Relaxed structures from a DFT study of these cases:
- the reaction Hf* + F* + HNMe2(g) → Hf(NMe2)* + HF(g) at a top Hf atom (originally bonded to already come out onto the surface, 6.3 Å from its site, and has 6 F) on fluorinated monoclinic HfO2(-111), with 18.3 F per nm²
- the reaction Hf(NMe2)* + 3 F* → Hf vacancy + HfF3(NMe2)(g) at a top Hf atom (originally bonded to already come out onto the surface, 6.3 Å from its site, and has 6 F) on fluorinated monoclinic HfO2(-111), with 18.3 F per nm²
- the reaction Hf* + 4 F* → Hf vacancy + HfF4(g) at a top Hf atom (originally bonded to already come out onto the surface, 6.3 Å from its site, and has 6 F) on fluorinated monoclinic HfO2(-111), with 18.3 F per nm²
- the reaction Hf* + 4 F* + HNMe2(g) → Hf vacancy + HfF3(NMe2)(g) + HF(g) at a top Hf atom (originally bonded to already come out onto the surface, 6.3 Å from its site, and has 6 F) on fluorinated monoclinic HfO2(-111), with 18.3 F per nm²
- the reaction Hf* + F* + Ga(NMe2)3(g) → Hf(NMe2)* + GaF(NMe2)2(g) at a top Hf atom (originally bonded to already come out onto the surface, 6.3 Å from its site, and has 6 F) on fluorinated monoclinic HfO2(-111), with 18.3 F per nm²
- the reaction Hf* + 4 F* + Ga(NMe2)3(g) → Hf vacancy + HfF3(NMe2)(g) + GaF(NMe2)2(g) at a top Hf atom (originally bonded to already come out onto the surface, 6.3 Å from its site, and has 6 F) on fluorinated monoclinic HfO2(-111), with 18.3 F per nm²
- a top Hf atom (originally bonded to already come out onto the surface, 6.3 Å from its site, and has 6 F) carrying 1 NMe2 (the surface has 1 F fewer) on fluorinated monoclinic HfO2(-111), with 18.3 F per nm²

They can include metastable forms and reference structures, such as a clean host or a free molecule. Learned potentials proposed many of the starting structures, and made any amorphous part.

A slab (C2F47H6Hf36NO48), relaxed in r2SCAN+rVV10 with the first 48 atoms held:
140
Lattice="11.8704 0 0 -4.9449 11.0328 0 0 0 30" pbc="T T F"
F 9.338 1.95 6.002
F 3.736 5.632 6
F -1.868 9.308 6
F 6.496 1.331 6.55
F 0.893 5.012 6.549
F 7.156 8.689 6.55
F 2.478 2.904 6.79
F 8.741 6.584 6.793
F 3.136 10.257 6.793
F -0.059 2.375 6.91
F 6.208 6.051 6.912
F 0.603 9.726 6.913
F 7.902 3.656 7.112
F 2.297 7.333 7.113
F -3.308 11.009 7.113
F 10.588 0.273 7.436
F 4.982 3.952 7.436
F -0.624 7.63 7.437
O 4.238 0.622 7.831
Hf 9.644 2.478 7.787
O -1.368 4.301 7.831
Hf 4.039 6.155 7.787
O 4.898 7.978 7.832
Hf -1.566 9.832 7.787
Hf 6.326 0.195 8.047
Hf 0.721 3.875 8.045
Hf 6.986 7.552 8.046
Hf 3.796 2.488 8.232
Hf -1.809 6.166 8.234
Hf 4.457 9.844 8.233
F 8.348 0.873 8.5
F 2.743 4.551 8.499
F -2.862 8.229 8.502
Hf 0.484 0.349 8.714
Hf 6.749 4.027 8.713
Hf 1.143 7.705 8.713
F 1.806 2.053 8.871
O 5.873 2.157 8.941
F 8.072 5.729 8.873
O 0.267 5.835 8.941
F 2.467 9.407 8.875
O 6.533 9.512 8.942
O -0.677 2.062 9.205
O 5.588 5.74 9.205
O -0.017 9.419 9.206
O 8.494 3.226 9.455
O 2.889 6.904 9.455
O -2.716 10.583 9.456
O 3.813 2.914 10.164
O -1.796 6.595 10.177
O 4.473 10.262 10.172
O 6.605 0.193 10.475
O 0.994 3.892 10.485
O 7.267 7.562 10.497
O 0.211 0.248 10.821
O 6.476 3.927 10.819
O 0.875 7.607 10.816
Hf 5.509 1.967 11.083
Hf -0.12 5.66 11.106
Hf 6.173 9.33 11.095
O 4.215 0.416 11.26
Hf -0.298 2.322 11.315
O -1.405 4.101 11.263
Hf 5.977 5.991 11.298
O 4.869 7.778 11.271
Hf 0.366 9.663 11.294
O 9.631 1.678 11.541
Hf 8.533 3.466 11.524
O 4.02 5.363 11.533
Hf 2.93 7.153 11.499
O -1.582 9.043 11.528
Hf -2.679 10.829 11.514
Hf 8.349 0.12 11.711
Hf 2.742 3.8 11.692
Hf -2.85 7.482 11.742
O 1.756 1.859 11.971
O 8.03 5.526 11.986
O 2.423 9.198 11.999
O 7.238 1.886 12.331
O 1.632 5.591 12.353
O -3.96 9.261 12.36
O 4.429 2.847 12.62
O 5.092 10.215 12.64
O -1.151 6.55 12.664
O 5.995 6.236 13.345
O -0.247 2.619 13.356
O 0.388 9.877 13.352
O 2.654 0.093 13.588
O 8.871 3.687 13.618
O 3.268 7.361 13.615
O 2.389 3.622 13.838
F 0.151 0.078 13.941
F 6.413 3.723 13.923
O -3.255 7.283 13.879
O 3.024 10.966 13.853
Hf 1.468 1.78 14.067
Hf 7.738 5.414 14.068
Hf 2.131 9.112 14.094
F 0.811 7.374 14.158
F 5.494 1.215 14.312
F 6.145 8.568 14.322
F -0.088 4.997 14.491
Hf 4.449 3.263 14.562
Hf 2.015 5.587 14.617
Hf 5.087 10.662 14.577
Hf 7.556 1.915 14.696
Hf -1.221 6.988 14.656
Hf -3.712 9.275 14.751
O 4.055 5.146 14.932
O -1.648 8.892 14.914
O 9.62 1.495 14.951
Hf -0.769 10.686 15.033
Hf 4.862 6.989 15.058
Hf -1.416 3.359 15.212
F 3.231 1.842 15.388
F -2.394 5.445 15.362
F 3.91 9.164 15.364
F 0.333 2.187 15.69
F 6.61 5.821 15.692
F 1.003 9.557 15.697
F 8.266 3.393 15.903
F 2.722 7.03 15.91
F -2.958 10.797 15.876
F 5.74 2.883 16.021
F 6.406 10.227 16.019
F 7.367 0.8 16.222
F 1.736 4.576 16.208
F -0.305 6.797 16.337
F 8.027 8.133 16.257
F 4.422 0.121 16.845
F 5.172 7.495 16.848
N -1.211 3.702 17.195
H 8.83 4.798 17.462
H 0.64 2.733 17.651
C 9.716 4.49 18.002
C -0.132 3.329 18.117
H -1.649 5.385 18.381
H 0.335 4.232 18.521
H 9.387 3.9 18.864
H -0.552 2.763 18.955

A slab (C2F47H6Hf36NO48), relaxed in r2SCAN+rVV10 with the first 48 atoms held:
140
Lattice="11.8704 0 0 -4.9449 11.0328 0 0 0 30" pbc="T T F"
F 9.338 1.95 6.002
F 3.736 5.632 6
F -1.868 9.308 6
F 6.496 1.331 6.55
F 0.893 5.012 6.549
F 7.156 8.689 6.55
F 2.478 2.904 6.79
F 8.741 6.584 6.793
F 3.136 10.257 6.793
F -0.059 2.375 6.91
F 6.208 6.051 6.912
F 0.603 9.726 6.913
F 7.902 3.656 7.112
F 2.297 7.333 7.113
F -3.308 11.009 7.113
F 10.588 0.273 7.436
F 4.982 3.952 7.436
F -0.624 7.63 7.437
O 4.238 0.622 7.831
Hf 9.644 2.478 7.787
O -1.368 4.301 7.831
Hf 4.039 6.155 7.787
O 4.898 7.978 7.832
Hf -1.566 9.832 7.787
Hf 6.326 0.195 8.047
Hf 0.721 3.875 8.045
Hf 6.986 7.552 8.046
Hf 3.796 2.488 8.232
Hf -1.809 6.166 8.234
Hf 4.457 9.844 8.233
F 8.348 0.873 8.5
F 2.743 4.551 8.499
F -2.862 8.229 8.502
Hf 0.484 0.349 8.714
Hf 6.749 4.027 8.713
Hf 1.143 7.705 8.713
F 1.806 2.053 8.871
O 5.873 2.157 8.941
F 8.072 5.729 8.873
O 0.267 5.835 8.941
F 2.467 9.407 8.875
O 6.533 9.512 8.942
O -0.677 2.062 9.205
O 5.588 5.74 9.205
O -0.017 9.419 9.206
O 8.494 3.226 9.455
O 2.889 6.904 9.455
O -2.716 10.583 9.456
O 3.812 2.916 10.17
O -1.794 6.595 10.175
O 4.473 10.258 10.171
O 6.604 0.2 10.482
O 0.997 3.893 10.494
O 7.27 7.555 10.493
O 0.211 0.248 10.821
O 6.479 3.927 10.82
O 0.874 7.609 10.818
Hf 5.492 1.978 11.102
Hf -0.112 5.658 11.103
Hf 6.18 9.325 11.09
O 4.209 0.418 11.256
Hf -0.296 2.323 11.314
O -1.406 4.101 11.257
Hf 5.975 5.988 11.295
O 4.874 7.777 11.272
Hf 0.368 9.67 11.302
O 9.624 1.677 11.539
Hf 8.536 3.468 11.512
O 4.018 5.369 11.524
Hf 2.929 7.158 11.501
O -1.574 9.041 11.545
Hf -2.678 10.827 11.517
Hf 8.349 0.109 11.701
Hf 2.757 3.801 11.713
Hf -2.849 7.477 11.738
O 1.759 1.859 11.969
O 8.03 5.521 11.992
O 2.417 9.202 12.002
O 7.233 1.888 12.347
O 1.636 5.596 12.358
O -3.958 9.254 12.352
O 4.443 2.861 12.647
O 5.101 10.21 12.63
O -1.164 6.535 12.657
O -0.259 2.614 13.348
O 5.985 6.196 13.346
O 0.417 9.955 13.36
O 2.642 0.084 13.593
O 8.851 3.665 13.616
O 3.277 7.386 13.603
F 0.16 0.07 13.938
O 2.367 3.629 13.853
O -3.261 7.274 13.877
O 3.051 10.958 13.852
Hf 1.46 1.783 14.055
F 6.401 3.686 14.105
Hf 7.725 5.405 14.075
F 0.785 7.408 14.08
Hf 2.13 9.114 14.114
F 6.158 8.555 14.31
F 5.494 1.307 14.44
F -0.104 4.988 14.471
Hf 7.632 1.907 14.604
Hf 4.394 3.29 14.648
Hf 1.98 5.619 14.619
Hf -1.228 6.984 14.638
Hf 5.113 10.646 14.566
Hf -3.691 9.27 14.746
O 9.658 1.48 14.949
O 4.002 5.201 14.921
O -1.623 8.894 14.882
Hf -0.766 10.708 15.048
Hf 4.855 7.004 15.051
Hf -1.413 3.361 15.23
F 3.175 1.814 15.39
F -2.395 5.438 15.362
F 3.926 9.171 15.369
F 0.336 2.198 15.689
F 6.616 5.879 15.695
F 1.001 9.567 15.707
F 8.265 3.372 15.899
F 2.624 7.121 15.868
F -2.94 10.759 15.897
F 6.426 10.201 16.011
F 7.31 0.914 16.194
F 1.726 4.599 16.209
F 5.365 3.102 16.292
F -0.242 6.779 16.282
F 8.064 8.125 16.254
F 4.404 0.099 16.87
F 5.092 7.458 16.865
N -1.203 3.703 17.206
H 8.818 4.763 17.472
H 0.659 2.755 17.654
C 9.717 4.488 18.008
C -0.12 3.339 18.125
H -1.662 5.401 18.362
H 0.337 4.246 18.533
H 9.412 3.908 18.885
H -0.533 2.763 18.961

A slab (C2F47H6Hf36NO48), relaxed in r2SCAN+rVV10 with the first 48 atoms held:
140
Lattice="11.8704 0 0 -4.9449 11.0328 0 0 0 30" pbc="T T F"
F 9.338 1.95 6.002
F 3.736 5.632 6
F -1.868 9.308 6
F 6.496 1.331 6.55
F 0.893 5.012 6.549
F 7.156 8.689 6.55
F 2.478 2.904 6.79
F 8.741 6.584 6.793
F 3.136 10.257 6.793
F -0.059 2.375 6.91
F 6.208 6.051 6.912
F 0.603 9.726 6.913
F 7.902 3.656 7.112
F 2.297 7.333 7.113
F -3.308 11.009 7.113
F 10.588 0.273 7.436
F 4.982 3.952 7.436
F -0.624 7.63 7.437
O 4.238 0.622 7.831
Hf 9.644 2.478 7.787
O -1.368 4.301 7.831
Hf 4.039 6.155 7.787
O 4.898 7.978 7.832
Hf -1.566 9.832 7.787
Hf 6.326 0.195 8.047
Hf 0.721 3.875 8.045
Hf 6.986 7.552 8.046
Hf 3.796 2.488 8.232
Hf -1.809 6.166 8.234
Hf 4.457 9.844 8.233
F 8.348 0.873 8.5
F 2.743 4.551 8.499
F -2.862 8.229 8.502
Hf 0.484 0.349 8.714
Hf 6.749 4.027 8.713
Hf 1.143 7.705 8.713
F 1.806 2.053 8.871
O 5.873 2.157 8.941
F 8.072 5.729 8.873
O 0.267 5.835 8.941
F 2.467 9.407 8.875
O 6.533 9.512 8.942
O -0.677 2.062 9.205
O 5.588 5.74 9.205
O -0.017 9.419 9.206
O 8.494 3.226 9.455
O 2.889 6.904 9.455
O -2.716 10.583 9.456
O 3.815 2.928 10.166
O -1.795 6.596 10.172
O 4.472 10.273 10.17
O 6.61 0.201 10.494
O 1.002 3.882 10.498
O 7.271 7.555 10.498
O 0.216 0.254 10.819
O 6.482 3.936 10.817
O 0.877 7.615 10.815
Hf 5.493 1.98 11.1
Hf -0.108 5.658 11.1
Hf 6.16 9.334 11.099
O 4.21 0.413 11.227
O 4.872 7.773 11.239
Hf -0.282 2.314 11.318
O -1.394 4.096 11.256
Hf 5.986 5.991 11.309
Hf 0.379 9.67 11.306
Hf 8.542 3.484 11.505
Hf 2.936 7.166 11.496
Hf -2.669 10.834 11.495
O 9.638 1.683 11.565
O 4.039 5.363 11.577
O -1.567 9.036 11.572
Hf 8.355 0.113 11.724
Hf 2.753 3.791 11.722
Hf -2.854 7.463 11.734
O 1.779 1.844 12.003
O 8.036 5.52 12.027
O 2.426 9.202 12.02
O 7.247 1.915 12.338
O 1.645 5.604 12.34
O -3.959 9.266 12.345
O 4.396 2.802 12.636
O -1.185 6.511 12.638
O 5.077 10.186 12.636
O -0.204 2.617 13.353
O 6.05 6.332 13.353
O 0.454 10.021 13.353
O 2.649 0.026 13.584
O 8.888 3.686 13.619
O 3.304 7.392 13.593
F 0.1 0.113 13.921
O 2.38 3.657 13.888
F 6.313 3.816 13.86
O -3.223 7.316 13.908
F 0.74 7.496 13.925
O 3.039 11.008 13.895
Hf 1.491 1.754 14.116
Hf 2.147 9.117 14.147
Hf 7.73 5.416 14.152
F -0.034 5.08 14.439
F 6.222 8.734 14.428
F 5.579 1.407 14.469
Hf 7.654 2.057 14.577
Hf 4.395 3.4 14.606
Hf 2.018 5.719 14.586
Hf -1.21 7.074 14.601
Hf -3.591 9.387 14.605
Hf 5.062 10.753 14.593
O 9.651 1.629 14.897
O 4.021 5.322 14.911
O -1.579 8.994 14.911
Hf 4.927 7.118 15.006
Hf -0.674 10.797 14.999
Hf -1.302 3.444 15.101
F 3.291 1.802 15.316
F -2.296 5.443 15.307
F 3.953 9.169 15.335
F 1.684 0.037 15.746
F 0.475 2.463 15.718
F 7.77 3.799 15.714
F 6.681 6.143 15.721
F 2.315 7.406 15.741
F 1.075 9.782 15.718
F 1.764 4.809 16.236
F 8.045 8.457 16.245
F 6.056 10.51 16.221
F 7.419 1.176 16.25
F 5.287 3.213 16.279
F -0.295 6.852 16.268
F 4.824 7.314 16.876
F -0.756 10.997 16.868
N 10.285 3.465 17.083
H 11.094 1.504 17.332
H 9.412 5.377 17.462
C 10.658 2.313 17.909
C 9.62 4.434 17.955
H 8.674 4.023 18.325
H 9.766 1.922 18.411
H -0.492 2.611 18.677
H -1.608 4.645 18.816

A slab (C2F47H6Hf36NO48), relaxed in r2SCAN+rVV10 with the first 48 atoms held:
140
Lattice="11.8704 0 0 -4.9449 11.0328 0 0 0 30" pbc="T T F"
F 9.338 1.95 6.002
F 3.736 5.632 6
F -1.868 9.308 6
F 6.496 1.331 6.55
F 0.893 5.012 6.549
F 7.156 8.689 6.55
F 2.478 2.904 6.79
F 8.741 6.584 6.793
F 3.136 10.257 6.793
F -0.059 2.375 6.91
F 6.208 6.051 6.912
F 0.603 9.726 6.913
F 7.902 3.656 7.112
F 2.297 7.333 7.113
F -3.308 11.009 7.113
F 10.588 0.273 7.436
F 4.982 3.952 7.436
F -0.624 7.63 7.437
O 4.238 0.622 7.831
Hf 9.644 2.478 7.787
O -1.368 4.301 7.831
Hf 4.039 6.155 7.787
O 4.898 7.978 7.832
Hf -1.566 9.832 7.787
Hf 6.326 0.195 8.047
Hf 0.721 3.875 8.045
Hf 6.986 7.552 8.046
Hf 3.796 2.488 8.232
Hf -1.809 6.166 8.234
Hf 4.457 9.844 8.233
F 8.348 0.873 8.5
F 2.743 4.551 8.499
F -2.862 8.229 8.502
Hf 0.484 0.349 8.714
Hf 6.749 4.027 8.713
Hf 1.143 7.705 8.713
F 1.806 2.053 8.871
O 5.873 2.157 8.941
F 8.072 5.729 8.873
O 0.267 5.835 8.941
F 2.467 9.407 8.875
O 6.533 9.512 8.942
O -0.677 2.062 9.205
O 5.588 5.74 9.205
O -0.017 9.419 9.206
O 8.494 3.226 9.455
O 2.889 6.904 9.455
O -2.716 10.583 9.456
O 3.821 2.932 10.158
O -1.8 6.591 10.172
O 4.47 10.262 10.18
O 6.611 0.201 10.504
O 0.995 3.886 10.483
O 7.275 7.554 10.505
O 0.216 0.247 10.821
O 6.48 3.932 10.821
O 0.874 7.617 10.813
Hf 5.492 1.976 11.101
Hf -0.107 5.657 11.089
Hf 6.163 9.337 11.112
O 4.203 0.412 11.222
Hf -0.297 2.313 11.298
O -1.395 4.094 11.265
Hf 5.991 5.992 11.319
O 4.875 7.778 11.252
Hf 0.375 9.673 11.319
O 9.624 1.683 11.541
Hf 8.537 3.483 11.514
Hf 2.936 7.175 11.494
Hf -2.667 10.821 11.496
O 4.043 5.372 11.574
O -1.575 9.029 11.567
Hf 8.362 0.106 11.737
Hf 2.761 3.806 11.694
Hf -2.858 7.449 11.74
O 1.771 1.858 11.96
O 8.032 5.511 12.037
O 2.422 9.202 12.022
O 7.239 1.907 12.349
O 1.645 5.608 12.322
O -3.963 9.255 12.371
O 4.377 2.798 12.624
O -1.181 6.496 12.633
O 5.13 10.229 12.662
O -0.249 2.539 13.347
O 6.058 6.34 13.363
O 0.438 10.035 13.362
O 2.617 0.04 13.583
O 8.875 3.67 13.634
O 3.296 7.393 13.588
O 2.365 3.669 13.847
F 6.286 3.808 13.849
O -3.218 7.274 13.916
F 0.746 7.468 13.915
O 3.037 10.986 13.891
Hf 1.499 1.783 14.035
Hf 2.12 9.119 14.15
F 0.164 0.077 14.167
Hf 7.722 5.386 14.179
F -0.035 5.029 14.437
F 5.511 1.395 14.455
F 6.213 8.742 14.495
Hf 7.611 2.039 14.558
Hf 4.371 3.377 14.606
Hf 2.023 5.72 14.559
Hf -1.204 7 14.596
Hf -3.555 9.311 14.621
Hf 5.056 10.737 14.648
O 9.604 1.615 14.898
O 4.019 5.308 14.88
O -1.535 8.921 14.858
Hf 4.912 7.106 15.015
Hf -0.73 10.773 15.075
Hf -1.286 3.371 15.158
F 3.219 1.817 15.325
F 3.925 9.159 15.346
F -2.306 5.416 15.387
F 0.541 2.435 15.705
F 7.709 3.758 15.719
F 6.646 6.098 15.733
F 2.351 7.365 15.747
F 1.011 9.682 15.727
F -2.9 10.786 15.885
F 7.327 1.098 16.196
F 1.801 4.779 16.21
F -0.211 6.845 16.239
F 8.033 8.362 16.245
F 5.246 3.21 16.285
F 5.941 10.559 16.342
F 4.421 0.169 16.896
F 4.827 7.313 16.885
H -0.329 4.762 16.954
N 10.172 3.127 17.063
H 9.092 1.394 17.518
C -0.891 4.163 17.688
C 9.612 2.202 18.02
H -0.125 3.731 18.342
H -1.505 4.876 18.25
H 10.403 1.777 18.649
H 8.893 2.714 18.67

A slab (C2F47H6Hf36NO48), relaxed in r2SCAN+rVV10 with the first 48 atoms held:
140
Lattice="11.8704 0 0 -4.9449 11.0328 0 0 0 30" pbc="T T F"
F 9.338 1.95 6.002
F 3.736 5.632 6
F -1.868 9.308 6
F 6.496 1.331 6.55
F 0.893 5.012 6.549
F 7.156 8.689 6.55
F 2.478 2.904 6.79
F 8.741 6.584 6.793
F 3.136 10.257 6.793
F -0.059 2.375 6.91
F 6.208 6.051 6.912
F 0.603 9.726 6.913
F 7.902 3.656 7.112
F 2.297 7.333 7.113
F -3.308 11.009 7.113
F 10.588 0.273 7.436
F 4.982 3.952 7.436
F -0.624 7.63 7.437
O 4.238 0.622 7.831
Hf 9.644 2.478 7.787
O -1.368 4.301 7.831
Hf 4.039 6.155 7.787
O 4.898 7.978 7.832
Hf -1.566 9.832 7.787
Hf 6.326 0.195 8.047
Hf 0.721 3.875 8.045
Hf 6.986 7.552 8.046
Hf 3.796 2.488 8.232
Hf -1.809 6.166 8.234
Hf 4.457 9.844 8.233
F 8.348 0.873 8.5
F 2.743 4.551 8.499
F -2.862 8.229 8.502
Hf 0.484 0.349 8.714
Hf 6.749 4.027 8.713
Hf 1.143 7.705 8.713
F 1.806 2.053 8.871
O 5.873 2.157 8.941
F 8.072 5.729 8.873
O 0.267 5.835 8.941
F 2.467 9.407 8.875
O 6.533 9.512 8.942
O -0.677 2.062 9.205
O 5.588 5.74 9.205
O -0.017 9.419 9.206
O 8.494 3.226 9.455
O 2.889 6.904 9.455
O -2.716 10.583 9.456
O 3.803 2.902 10.184
O -1.784 6.603 10.165
O 4.474 10.296 10.168
O 6.606 0.183 10.505
O 1.015 3.873 10.508
O 7.256 7.555 10.482
O 0.215 0.274 10.796
O 6.481 3.94 10.819
O 0.886 7.621 10.82
Hf 5.492 1.985 11.124
Hf -0.107 5.654 11.109
Hf 6.138 9.337 11.101
Hf -0.267 2.311 11.242
O 4.856 7.771 11.237
O 4.201 0.419 11.278
O -1.385 4.09 11.251
Hf 5.982 5.991 11.294
Hf 0.389 9.675 11.307
Hf 8.544 3.499 11.518
Hf 2.936 7.15 11.489
Hf -2.674 10.86 11.492
O 9.675 1.693 11.616
O 4.026 5.359 11.559
O -1.564 9.061 11.585
Hf -2.847 7.471 11.709
Hf 8.392 0.106 11.754
Hf 2.797 3.755 11.786
O 1.752 1.838 12.049
O 8.033 5.548 11.985
O 2.466 9.197 12.038
O 7.245 1.897 12.291
O 1.638 5.591 12.332
O -3.965 9.295 12.262
O -1.19 6.512 12.633
O 4.479 2.829 12.7
O 5.101 10.151 12.655
F -0.185 2.726 13.301
O 5.995 6.316 13.33
O 0.506 10.048 13.34
O 8.716 3.682 13.592
O 3.227 7.31 13.636
O -2.331 10.987 13.732
O 8.059 0.029 13.95
O 2.406 3.692 13.93
O -3.244 7.355 13.857
F 0.742 7.534 14.012
Hf 7.683 5.389 14.096
Hf 2.178 9.136 14.129
O 0.2 0.132 14.242
Hf 1.412 1.761 14.235
Hf -3.518 9.373 14.427
Hf 7.708 2.125 14.458
O 6.441 3.801 14.529
F 0.015 5.202 14.505
Hf 2.023 5.681 14.491
Hf -1.256 6.897 14.639
F 6.29 8.735 14.588
F 5.661 1.352 14.672
F 9.776 1.701 14.75
Hf 5.219 10.777 14.69
Hf 4.497 3.389 14.798
O -1.516 8.886 14.866
O 4.008 5.315 15.033
Hf 4.938 7.089 15.026
Hf -0.626 10.718 15.001
F 3.29 1.666 15.237
F 3.994 9.084 15.208
F 9.318 5.532 15.429
F 6.753 6.276 15.712
F 1.169 9.844 15.737
F 0.751 2.351 15.899
F 2.277 7.332 15.886
F 7.708 1.962 16.339
F -3.741 9.538 16.295
F 1.679 5.026 16.391
F -0.315 6.942 16.395
F 5.454 10.658 16.556
F 4.764 3.122 16.655
F -1.023 10.786 16.837
F 4.822 7.34 16.892
Hf 1.379 6.535 17.921
F 1.314 8.389 18.299
F -0.023 5.621 18.809
H 2.299 3.971 18.878
H 4.049 4.187 18.968
N 2.937 5.985 19.011
C 3.092 4.571 19.333
H 4.948 6.522 19.34
H 3.797 7.861 19.398
C 3.941 6.813 19.656
H 3.044 4.414 20.416
H 3.879 6.708 20.745

A slab (C2F47H6Hf36NO48), relaxed in r2SCAN+rVV10 with the first 48 atoms held:
140
Lattice="11.8704 0 0 -4.9449 11.0328 0 0 0 30" pbc="T T F"
F 9.338 1.95 6.002
F 3.736 5.632 6
F -1.868 9.308 6
F 6.496 1.331 6.55
F 0.893 5.012 6.549
F 7.156 8.689 6.55
F 2.478 2.904 6.79
F 8.741 6.584 6.793
F 3.136 10.257 6.793
F -0.059 2.375 6.91
F 6.208 6.051 6.912
F 0.603 9.726 6.913
F 7.902 3.656 7.112
F 2.297 7.333 7.113
F -3.308 11.009 7.113
F 10.588 0.273 7.436
F 4.982 3.952 7.436
F -0.624 7.63 7.437
O 4.238 0.622 7.831
Hf 9.644 2.478 7.787
O -1.368 4.301 7.831
Hf 4.039 6.155 7.787
O 4.898 7.978 7.832
Hf -1.566 9.832 7.787
Hf 6.326 0.195 8.047
Hf 0.721 3.875 8.045
Hf 6.986 7.552 8.046
Hf 3.796 2.488 8.232
Hf -1.809 6.166 8.234
Hf 4.457 9.844 8.233
F 8.348 0.873 8.5
F 2.743 4.551 8.499
F -2.862 8.229 8.502
Hf 0.484 0.349 8.714
Hf 6.749 4.027 8.713
Hf 1.143 7.705 8.713
F 1.806 2.053 8.871
O 5.873 2.157 8.941
F 8.072 5.729 8.873
O 0.267 5.835 8.941
F 2.467 9.407 8.875
O 6.533 9.512 8.942
O -0.677 2.062 9.205
O 5.588 5.74 9.205
O -0.017 9.419 9.206
O 8.494 3.226 9.455
O 2.889 6.904 9.455
O -2.716 10.583 9.456
O 3.794 2.905 10.186
O -1.783 6.595 10.168
O 4.483 10.307 10.166
O 6.598 0.189 10.495
O 1.011 3.867 10.519
O 7.27 7.565 10.481
O 0.215 0.266 10.794
O 6.48 3.945 10.818
O 0.879 7.618 10.824
Hf 5.477 2 11.121
Hf -0.095 5.655 11.126
Hf 6.142 9.32 11.077
Hf -0.275 2.309 11.249
O 4.856 7.772 11.178
O 4.205 0.418 11.283
O -1.384 4.083 11.267
Hf 5.976 6.001 11.295
Hf 0.389 9.669 11.313
Hf 8.542 3.504 11.522
Hf 2.931 7.148 11.506
Hf -2.666 10.861 11.47
O 9.675 1.682 11.643
O 4.036 5.359 11.554
O -1.57 9.063 11.586
Hf 8.358 0.104 11.727
Hf -2.835 7.456 11.715
Hf 2.788 3.785 11.804
O 1.753 1.83 12.043
O 8.025 5.551 11.989
O 2.447 9.215 12.018
O 7.237 1.903 12.278
O 1.649 5.589 12.343
O -3.956 9.294 12.28
O -1.195 6.519 12.635
O 5.084 10.098 12.646
O 4.466 2.834 12.704
F -0.164 2.72 13.332
O 6.002 6.384 13.328
O 0.498 10.006 13.362
O 8.7 3.689 13.596
O 3.313 7.386 13.566
O -2.314 11.003 13.694
O 8.065 0.039 13.912
O 2.377 3.646 13.938
O -3.262 7.377 13.868
O 0.175 0.151 14.047
F 0.755 7.514 13.997
Hf 7.658 5.407 14.099
Hf 2.208 9.096 14.138
Hf 1.46 1.735 14.174
Hf 7.684 2.134 14.441
Hf -3.525 9.407 14.361
O 6.419 3.806 14.51
F -0.034 5.156 14.459
F 5.648 1.344 14.644
Hf 5.211 10.796 14.562
Hf 1.951 5.676 14.657
Hf -1.255 6.887 14.669
F 6.36 8.787 14.75
F 9.769 1.704 14.754
Hf 4.474 3.389 14.799
O -1.584 8.905 14.92
O 4.01 5.315 14.987
Hf 4.887 7.099 15.05
Hf -0.607 10.693 15.011
F 4.04 9.18 15.249
F 3.279 1.636 15.268
F 9.289 5.54 15.436
F 6.719 6.263 15.714
F 1.2 9.835 15.74
F 2.438 7.396 15.75
F 0.744 1.86 16.039
F -3.548 10.256 16.204
F 7.69 1.92 16.319
F 1.752 4.767 16.305
F -0.255 6.923 16.304
F 5.735 10.79 16.469
F 4.788 3.1 16.647
F 4.861 7.389 16.913
F -0.865 10.79 16.876
Hf 0.484 0.534 17.842
H 1.368 3.284 18.348
F 10.978 1.705 18.405
H 3.125 3.115 18.473
N 2.044 1.325 18.769
F 7.256 9.925 18.766
C 2.17 2.773 18.885
H 4.07 0.896 19.161
H -1.988 10.578 19.422
C 3.073 0.624 19.521
H 2.119 3.079 19.936
H 3.008 0.885 20.584
